Relaxed crystal structures

Ca3Cu4Sn4 (Immm), relaxed in r2SCAN:
{"group": "Immm", "cell": {"a": 4.543, "b": 7.078, "c": 14.647}, "sites": [["Ca", "2a", 0, 0, 0], ["Ca", "4j", 0.5, 0, 0.3714], ["Cu", "8l", 0, 0.3204, 0.3289], ["Sn", "4h", 0, 0.1988, 0.5], ["Sn", "4i", 0, 0, 0.2221]]}

CuSn2As3 (Cc), relaxed in r2SCAN:
{"group": "Cc", "cell": {"a": 7.214, "b": 12.494, "c": 7.229, "beta": 109.64}, "sites": [["Cu", "4a", 0, 0.0803, 0], ["Sn", "4a", 0.0053, 0.2448, 0.5132], ["Sn", "4a", 0.0242, 0.4179, 0.0142], ["As", "4a", 0.3534, 0.0829, 0.1248], ["As", "4a", 0.3941, 0.2627, 0.6232], ["As", "4a", 0.4079, 0.4313, 0.1543]]}

CaCuSn (Imm2), relaxed in r2SCAN:
{"group": "Imm2", "cell": {"a": 4.574, "b": 22.106, "c": 7.88}, "sites": [["Ca", "2a", 0, 0, 0], ["Ca", "2b", 0, 0.5, 0.0847], ["Ca", "4d", 0, 0.165, 0.083], ["Ca", "4d", 0, 0.3306, 0.0032], ["Cu", "4d", 0, 0.0725, 0.3789], ["Cu", "4d", 0, 0.2301, 0.71], ["Cu", "4d", 0, 0.3958, 0.3775], ["Sn", "4d", 0, 0.0998, 0.7064], ["Sn", "4d", 0, 0.2667, 0.381], ["Sn", "4d", 0, 0.4323, 0.7079]]}

Y2Cu2Sn (Cmmm), relaxed in r2SCAN:
{"group": "Cmmm", "cell": {"a": 4.284, "b": 13.642, "c": 3.633}, "sites": [["Y", "4i", 0, 0.1318, 0], ["Cu", "4j", 0, 0.2975, 0.5], ["Sn", "2c", 0.5, 0, 0.5]]}

Y2Cu2Sn (P4/mbm), relaxed in r2SCAN:
{"group": "P4/mbm", "cell": {"a": 7.403, "c": 3.827}, "sites": [["Y", "4h", 0.1727, 0.6727, 0.5], ["Cu", "4g", 0.3807, 0.8807, 0], ["Sn", "2a", 0, 0, 0]]}

Y2Cu2Sn (Cmmm), relaxed in MS2:
{"group": "Cmmm", "cell": {"a": 4.26, "b": 13.655, "c": 3.625}, "sites": [["Y", "4i", 0, 0.1327, 0], ["Cu", "4j", 0, 0.298, 0.5], ["Sn", "2c", 0.5, 0, 0.5]]}

Y2Cu2Sn (P4/mbm), relaxed in MS2:
{"group": "P4/mbm", "cell": {"a": 7.404, "c": 3.8}, "sites": [["Y", "4h", 0.1726, 0.6726, 0.5], ["Cu", "4g", 0.3807, 0.8807, 0], ["Sn", "2a", 0, 0, 0]]}

Li2CuSn (Fm-3m), relaxed in r2SCAN:
{"group": "Fm-3m", "cell": {"a": 6.249}, "sites": [["Li", "8c", 0.25, 0.25, 0.25], ["Cu", "4b", 0.5, 0.5, 0.5], ["Sn", "4a", 0, 0, 0]]}
